Relaxed structures: I41/amd LuPO4(110) on P42/mnm SnO2(101)

2 cells of LuPO4(110) on 2 of SnO2(101), with [001] along [10-1]; the film is strained by +0.2% and −3.1% in the plane and +1.5% along its normal. The learned potential PET-MAD placed the film on the substrate, for up to three pairs of terminations. DFT then relaxed up to 6 Å on each side of the interface, with the rest of the substrate held and the rest of the film rigid, and the same atoms of each slab alone.

The interface (16 Lu, 120 O, 16 P and 28 Sn atoms), relaxed in r2SCAN+rVV10:
180
Lattice="0 5.7317 0 -9.5039 0 0 0 0 51.2" pbc="T T F"
O -8.627 0.989 6.731
O -3.876 0.989 6.731
O -8.009 3.851 6.73
O -3.257 3.851 6.73
Sn -7.309 2.227 7.603
Sn -2.557 2.227 7.603
Sn -9.322 5.092 7.604
Sn -4.57 5.092 7.604
O -6.218 0.513 8.302
O -1.466 0.513 8.302
O -5.663 3.379 8.304
O -0.911 3.379 8.304
O -8.049 2.027 9.484
O -3.297 2.027 9.484
O -8.584 4.892 9.486
O -3.832 4.892 9.486
Sn -7.097 0.357 10.21
Sn -2.345 0.357 10.21
Sn -4.784 3.222 10.211
Sn -0.032 3.222 10.211
O -5.679 1.568 11.031
O -0.927 1.568 11.031
O -6.204 4.433 11.029
O -1.452 4.433 11.029
O -8.052 0.232 12.059
O -3.3 0.232 12.059
O -8.58 3.098 12.059
O -3.828 3.098 12.059
Sn -4.752 1.436 12.871
Sn 0 1.436 12.871
Sn -7.128 4.302 12.871
Sn -2.376 4.302 12.871
O -6.204 2.64 13.683
O -1.452 2.64 13.683
O -5.676 5.506 13.683
O -0.923 5.506 13.683
O -8.58 1.306 14.716
O -3.828 1.306 14.716
O -8.052 4.172 14.716
O -3.3 4.172 14.716
Sn -7.128 2.51 15.528
Sn -2.376 2.51 15.528
Sn -4.752 5.376 15.528
Sn 0 5.376 15.528
O -6.204 0.848 16.34
O -1.452 0.848 16.34
O -5.676 3.714 16.34
O -0.923 3.714 16.34
O -8.052 2.38 17.373
O -3.3 2.38 17.373
O -8.58 5.246 17.373
O -3.828 5.246 17.373
Sn -7.128 0.718 18.185
Sn -2.376 0.718 18.185
Sn -4.752 3.584 18.185
Sn 0 3.584 18.185
O -5.676 1.922 18.997
O -0.923 1.922 18.997
O -6.204 4.788 18.997
O -1.452 4.788 18.997
O -8.062 0.588 20.007
O -3.308 0.575 20.028
O -3.812 3.442 20.024
O -8.572 3.455 20.016
Sn -9.48 1.798 20.829
Sn -4.73 1.794 20.845
Sn -7.138 4.68 20.809
Sn -2.401 4.657 20.875
O -5.71 0.166 21.633
O -0.943 0.154 21.624
O -6.193 3.031 21.575
O -1.415 2.999 21.641
O -8.113 4.526 22.642
O -3.796 1.587 22.705
O -8.532 1.651 22.677
O -3.322 4.442 22.737
Sn -7.057 2.922 23.413
Sn -0.037 5.697 23.45
Sn -2.251 2.689 23.477
Sn -4.856 5.67 23.497
O -6.154 1.361 24.304
O -5.739 4.12 24.302
O -1.109 4.181 24.325
O -1.292 1.158 24.394
O -8.303 3.025 25.245
O -3.84 0.306 25.343
O -3.066 2.747 25.541
O -7.933 5.498 25.521
Lu -2.159 4.682 26.11
Lu -6.965 1.561 26.235
P -3.611 1.506 26.326
P -8.309 4.212 26.288
O -0.141 4.596 26.926
O -4.891 1.983 27.002
O -2.59 0.856 27.273
O -7.325 3.63 27.317
O -0.341 2.029 28.152
O -2.161 3.921 28.175
O -5.082 4.921 28.169
O -6.915 1.006 28.28
P -5.906 0.11 29.043
Lu -1.203 0.192 29.045
Lu -5.926 3.042 29.021
P -1.18 3.002 28.962
O -5.059 1.134 29.826
O -0.327 4.005 29.779
O -2.019 2.085 29.89
O -6.719 4.911 29.962
O -9.165 0.639 30.567
O -7.46 2.534 30.559
O -4.404 3.508 30.561
O -2.705 5.406 30.563
P -8.311 1.591 31.416
Lu -3.559 1.59 31.416
Lu -8.311 4.456 31.416
P -3.559 4.456 31.416
O -7.477 0.646 32.279
O -9.138 2.536 32.285
O -2.725 3.512 32.279
O -4.386 5.402 32.285
O -2.01 1.103 32.955
O -5.103 2.078 32.96
O -6.762 3.969 32.955
O -0.35 4.943 32.96
Lu -5.934 0.158 33.823
P -1.183 0.158 33.823
P -5.935 3.024 33.823
Lu -1.183 3.024 33.823
O -0.335 1.097 34.682
O -6.789 2.086 34.677
O -5.087 3.962 34.682
O -2.037 4.952 34.677
O -4.412 0.652 35.379
O -2.712 2.53 35.373
O -9.164 3.518 35.379
O -7.464 5.396 35.373
Lu -8.311 1.59 36.233
P -3.559 1.591 36.233
P -8.311 4.456 36.233
Lu -3.559 4.456 36.233
O -2.725 0.646 37.096
O -4.386 2.536 37.101
O -7.477 3.512 37.096
O -9.138 5.402 37.101
O -6.762 1.103 37.772
O -0.35 2.078 37.777
O -2.01 3.969 37.772
O -5.103 4.943 37.777
P -5.935 0.158 38.64
Lu -1.183 0.158 38.639
Lu -5.934 3.024 38.639
P -1.183 3.024 38.64
O -5.079 1.088 39.499
O -2.043 2.094 39.497
O -0.327 3.954 39.499
O -6.795 4.96 39.497
O -9.161 0.645 40.222
O -7.464 2.536 40.221
O -4.409 3.511 40.222
O -2.712 5.402 40.221
P -8.312 1.591 41.068
Lu -3.559 1.591 41.12
Lu -8.311 4.457 41.12
P -3.56 4.456 41.068
O -7.431 0.664 41.912
O -9.193 2.517 41.91
O -2.679 3.53 41.912
O -4.441 5.383 41.91
O -2.127 1.033 42.767
O -4.997 2.146 42.763
O -6.879 3.899 42.767
O -0.245 5.011 42.763
Lu -5.937 0.156 43.428
Lu -1.185 3.022 43.428
P -1.183 0.157 43.673
P -5.935 3.023 43.673
O -0.459 1.236 44.47
O -6.652 1.943 44.477
O -5.211 4.102 44.47
O -1.9 4.809 44.477

The strained slab of I41/amd LuPO4(110) alone (16 Lu, 64 O and 16 P atoms), relaxed in r2SCAN+rVV10:
96
Lattice="0 5.7317 0 -9.5039 0 0 0 0 32" pbc="T T F"
O -4.149 0.535 6.637
O -2.707 2.7 6.636
O -8.901 3.401 6.637
O -7.459 5.566 6.636
P -3.428 1.618 7.433
P -8.18 4.484 7.433
Lu -8.18 1.617 7.666
Lu -3.428 4.483 7.666
O -2.489 0.73 8.335
O -4.365 2.505 8.336
O -7.241 3.596 8.335
O -9.117 5.371 8.336
O -6.678 1.121 9.151
O -0.176 2.114 9.153
O -1.926 3.987 9.151
O -4.928 4.98 9.153
P -5.804 0.185 9.996
Lu -1.052 0.185 9.953
Lu -5.804 3.051 9.953
P -1.052 3.05 9.996
O -4.959 1.139 10.841
O -1.899 2.097 10.838
O -0.207 4.004 10.841
O -6.651 4.962 10.838
O -9.033 0.674 11.533
O -7.33 2.561 11.528
O -4.281 3.54 11.533
O -2.579 5.427 11.528
P -8.179 1.618 12.389
Lu -3.428 1.617 12.389
Lu -8.18 4.483 12.389
P -3.427 4.484 12.389
O -7.345 0.673 13.252
O -9.007 2.564 13.257
O -2.593 3.539 13.252
O -4.255 5.429 13.257
O -1.879 1.131 13.928
O -4.971 2.105 13.933
O -6.631 3.996 13.928
O -0.219 4.971 13.933
Lu -5.803 0.185 14.795
P -1.052 0.185 14.796
P -5.804 3.051 14.796
Lu -1.051 3.051 14.795
O -6.658 2.113 15.65
O -1.906 4.979 15.65
O -0.203 1.124 15.654
O -4.955 3.99 15.654
O -2.581 2.558 16.346
O -7.333 5.423 16.346
O -4.281 0.679 16.352
O -9.033 3.545 16.352
Lu -8.18 1.617 17.205
P -3.427 1.618 17.206
P -8.179 4.484 17.206
Lu -3.428 4.483 17.205
O -2.593 0.673 18.069
O -4.255 2.564 18.074
O -7.345 3.539 18.069
O -9.007 5.429 18.074
O -6.631 1.131 18.744
O -0.219 2.105 18.749
O -1.879 3.996 18.744
O -4.971 4.971 18.749
P -5.804 0.185 19.612
Lu -1.051 0.185 19.612
Lu -5.803 3.051 19.612
P -1.052 3.051 19.612
O -4.947 1.115 20.472
O -1.912 2.121 20.47
O -0.195 3.981 20.472
O -6.664 4.987 20.47
O -9.03 0.672 21.194
O -7.332 2.563 21.194
O -4.278 3.538 21.194
O -2.58 5.429 21.194
P -8.181 1.618 22.041
P -3.429 4.484 22.041
Lu -3.428 1.618 22.093
Lu -8.18 4.484 22.093
O -7.3 0.692 22.885
O -9.061 2.545 22.883
O -2.548 3.558 22.885
O -4.309 5.41 22.883
O -1.995 1.06 23.74
O -4.866 2.173 23.735
O -6.747 3.926 23.74
O -0.114 5.039 23.735
Lu -5.806 0.184 24.401
Lu -1.054 3.05 24.401
P -1.051 0.184 24.645
P -5.803 3.05 24.645
O -0.328 1.264 25.442
O -6.521 1.971 25.449
O -5.08 4.13 25.442
O -1.769 4.837 25.449
